Relaxed structures: F-43m CdS(110) on Fm-3m CaS(100)

2 cells of CdS(110) on 3 of CaS(100), with [1-10] along [011]; the film is strained by +2.9% and −3.0% in the plane and −0.5% along its normal. The learned potential PET-MAD placed the film on the substrate, for up to three pairs of terminations. DFT then relaxed up to 6 Å on each side of the interface, with the rest of the substrate held and the rest of the film rigid, and the same atoms of each slab alone.

The interface (21 Ca, 22 Cd and 43 S atoms), relaxed in r2SCAN+rVV10:
86
Lattice="4.0193 0 0 0 12.0579 0 0 0 53.76" pbc="T T F"
S 2.013 2.008 6.675
S 2.013 6.027 6.675
S 2.013 10.046 6.675
Ca 0.003 4.017 6.757
Ca 0.003 8.036 6.757
Ca 0.003 12.055 6.757
Ca 2.012 2.009 9.515
Ca 2.012 6.028 9.515
Ca 2.012 10.047 9.515
S 0.001 -0.001 9.55
S 0.001 4.019 9.55
S 0.001 8.038 9.55
Ca 0 0 12.373
S 2.01 2.01 12.373
Ca 0 4.019 12.373
S 2.01 6.029 12.373
Ca 0 8.039 12.373
S 2.01 10.048 12.373
S 0 0 15.215
Ca 2.01 2.01 15.215
S 0 4.019 15.215
Ca 2.01 6.029 15.215
S 0 8.039 15.215
Ca 2.01 10.048 15.215
Ca 0 0 18.057
S 2.01 2.01 18.057
Ca 0 4.019 18.057
S 2.01 6.029 18.057
Ca 0 8.039 18.057
S 2.01 10.048 18.057
S 0.001 4.001 20.837
Ca 2.01 6.036 20.849
Ca 2.01 2.01 20.894
S 0.001 8.068 20.879
Ca 2.011 10.044 20.942
S 0.001 12.051 20.976
Ca 0.002 4.116 23.595
S 2.011 5.982 23.584
S 2.012 2.133 23.747
Ca 0.002 7.913 23.71
Ca 0.002 0.019 23.867
S 2.012 10.019 23.946
S 0.003 7.491 26.418
Cd 2.012 9.002 26.441
S 0.004 0.764 26.53
Cd 2.014 2.226 26.45
S 2.016 4.134 28.142
Cd 0.006 5.734 28.201
S 2.014 10.207 28.636
Cd 0.004 11.681 28.747
Cd 2.016 2.823 30.357
S 0.006 7.038 30.414
Cd 2.016 8.566 30.534
S 0.006 1.294 30.589
S 2.016 4.138 32.528
Cd 0.007 5.677 32.529
S 2.016 10.166 32.528
Cd 0.007 11.706 32.529
S 0.006 1.123 34.59
Cd 2.017 2.663 34.592
S 0.006 7.152 34.59
Cd 2.017 8.692 34.592
S 2.016 4.138 36.653
Cd 0.007 5.677 36.654
S 2.016 10.166 36.653
Cd 0.007 11.706 36.654
S 0.006 1.123 38.716
Cd 2.017 2.663 38.717
S 0.006 7.152 38.716
Cd 2.017 8.692 38.717
S 2.016 4.138 40.779
Cd 0.007 5.677 40.78
S 2.016 10.166 40.779
Cd 0.007 11.706 40.78
Cd 2.017 2.616 42.777
Cd 2.017 8.645 42.777
S 0.007 1.078 42.874
S 0.007 7.107 42.874
S 2.019 4.121 44.829
S 2.019 10.15 44.829
Cd 0.01 5.653 45.018
Cd 0.01 11.682 45.018
Cd 2.019 2.227 46.419
Cd 2.019 8.256 46.419
S 0.01 1.005 47.101
S 0.01 7.034 47.101

The strained slab of F-43m CdS(110) alone (22 Cd and 22 S atoms), relaxed in r2SCAN+rVV10:
44
Lattice="4.0193 0 0 0 12.0579 0 0 0 34.56" pbc="T T F"
S 0.009 1.009 6.833
S 0.009 7.037 6.833
Cd 2.018 2.232 7.514
Cd 2.018 8.26 7.514
Cd 0.01 5.658 8.915
Cd 0.009 11.686 8.915
S 2.019 4.126 9.104
S 2.018 10.153 9.105
S 0.007 1.081 11.061
S 0.007 7.111 11.06
Cd 2.017 2.619 11.156
Cd 2.017 8.648 11.156
S 2.016 4.142 13.155
Cd 0.007 5.682 13.156
S 2.016 10.171 13.155
Cd 0.007 11.711 13.156
S 0.007 1.128 15.217
Cd 2.017 2.667 15.219
S 0.007 7.157 15.217
Cd 2.017 8.696 15.219
S 2.016 4.142 17.28
Cd 0.007 5.682 17.281
S 2.016 10.171 17.28
Cd 0.007 11.711 17.281
S 0.007 1.128 19.343
Cd 2.017 2.667 19.344
S 0.007 7.157 19.343
Cd 2.017 8.696 19.344
S 2.016 4.142 21.405
Cd 0.007 5.682 21.407
S 2.016 10.171 21.405
Cd 0.007 11.711 21.407
Cd 2.017 2.62 23.404
Cd 2.017 8.649 23.404
S 0.008 1.083 23.501
S 0.008 7.112 23.501
S 2.019 4.126 25.456
S 2.019 10.155 25.456
Cd 0.01 5.658 25.645
Cd 0.01 11.687 25.645
Cd 2.019 2.232 27.046
Cd 2.019 8.261 27.046
S 0.01 1.01 27.727
S 0.01 7.039 27.727
